Relaxed crystal structures

MnCuAs (P-62m), relaxed in PBE:
{"group": "P-62m", "cell": {"a": 6.383, "c": 3.801}, "sites": [["Mn", "3f", 0.4037, 0, 0], ["Cu", "3g", 0.7474, 0, 0.5], ["As", "1a", 0, 0, 0], ["As", "2d", "1/3", "2/3", 0.5]]}

LiMnAs (P-62m), relaxed in r2SCAN:
{"group": "P-62m", "cell": {"a": 6.565, "c": 3.844}, "sites": [["Mn", "3f", 0.4046, 0, 0], ["Li", "3g", 0.7547, 0, 0.5], ["As", "1a", 0, 0, 0], ["As", "2d", "1/3", "2/3", 0.5]]}

Mn3Cu3As2P (P-62m), relaxed in r2SCAN:
{"group": "P-62m", "cell": {"a": 6.341, "c": 3.771}, "sites": [["Mn", "3f", 0.3935, 0, 0], ["Cu", "3g", 0.7585, 0, 0.5], ["P", "1a", 0, 0, 0], ["As", "2d", "1/3", "2/3", 0.5]]}

Sr3Mn2As3H (P-62m), relaxed in r2SCAN:
{"group": "P-62m", "cell": {"a": 7.777, "c": 4.315}, "sites": [["Sr", "3f", 0.2909, 0, 0], ["As", "3g", 0.6259, 0, 0.5], ["H", "1a", 0, 0, 0], ["Mn", "2d", "1/3", "2/3", 0.5]]}

NaMnAs (P-62m), relaxed in r2SCAN:
{"group": "P-62m", "cell": {"a": 6.781, "c": 4.396}, "sites": [["Na", "3f", 0.43, 0, 0], ["Mn", "3g", 0.7472, 0, 0.5], ["As", "1a", 0, 0, 0], ["As", "2d", "1/3", "2/3", 0.5]]}

Mn3Cu3SbAs2 (P-62m), relaxed in r2SCAN:
{"group": "P-62m", "cell": {"a": 6.536, "c": 3.944}, "sites": [["Mn", "3f", 0.4291, 0, 0], ["Cu", "3g", 0.7339, 0, 0.5], ["Sb", "1a", 0, 0, 0], ["As", "2d", "1/3", "2/3", 0.5]]}

Mn3Cu3As2N (P-62m), relaxed in r2SCAN:
{"group": "P-62m", "cell": {"a": 6.152, "c": 3.825}, "sites": [["Mn", "3f", 0.3364, 0, 0], ["Cu", "3g", 0.7572, 0, 0.5], ["N", "1a", 0, 0, 0], ["As", "2d", "1/3", "2/3", 0.5]]}

Mn3Zn3GeAs2 (Amm2), relaxed in r2SCAN:
{"group": "Amm2", "cell": {"a": 3.894, "b": 12.031, "c": 6.447}, "sites": [["Mn", "2a", 0, 0, 0], ["Mn", "4d", 0, 0.1662, 0.3402], ["Zn", "2b", 0.5, 0, 0.3284], ["Zn", "4e", 0.5, 0.1368, 0.672], ["Ge", "2a", 0, 0, 0.6003], ["As", "4e", 0.5, 0.1662, 0.0564]]}
